Relaxed crystal structures

SrRhH2 (P4/mmm), relaxed in r2SCAN:
{"group": "P4/mmm", "cell": {"a": 3.65, "c": 3.919}, "sites": [["Sr", "1a", 0, 0, 0], ["Rh", "1d", 0.5, 0.5, 0.5], ["H", "2e", 0, 0.5, 0.5]]}

RbPdH2 (P4/mmm), relaxed in r2SCAN:
{"group": "P4/mmm", "cell": {"a": 3.604, "c": 4.747}, "sites": [["Rb", "1a", 0, 0, 0], ["Pd", "1d", 0.5, 0.5, 0.5], ["H", "2e", 0, 0.5, 0.5]]}

KPtH2 (P4/mmm), relaxed in r2SCAN:
{"group": "P4/mmm", "cell": {"a": 3.545, "c": 4.519}, "sites": [["K", "1a", 0, 0, 0], ["Pt", "1d", 0.5, 0.5, 0.5], ["H", "2e", 0, 0.5, 0.5]]}

KPdH2 (Cmcm), relaxed in r2SCAN:
{"group": "Cmcm", "cell": {"a": 4.636, "b": 15.583, "c": 3.727}, "sites": [["K", "4c", 0, 0.3492, 0.25], ["Pd", "4c", 0, 0.0652, 0.25], ["H", "4c", 0, 0.1732, 0.25], ["H", "4c", 0, 0.95, 0.25]]}

KPdH2 (Cmcm), relaxed in r2SCAN:
{"group": "Cmcm", "cell": {"a": 5.844, "b": 10.56, "c": 4.656}, "sites": [["K", "4c", 0, 0.3569, 0.25], ["Pd", "4c", 0, 0.0553, 0.25], ["H", "8g", 0.2816, 0.0671, 0.25]]}

KPdH2 (Cmcm), relaxed in r2SCAN:
{"group": "Cmcm", "cell": {"a": 5.181, "b": 10.553, "c": 5.411}, "sites": [["K", "4c", 0, 0.3398, 0.25], ["Pd", "4c", 0, 0.0086, 0.25], ["H", "8f", 0, 0.1063, -0.0077]]}
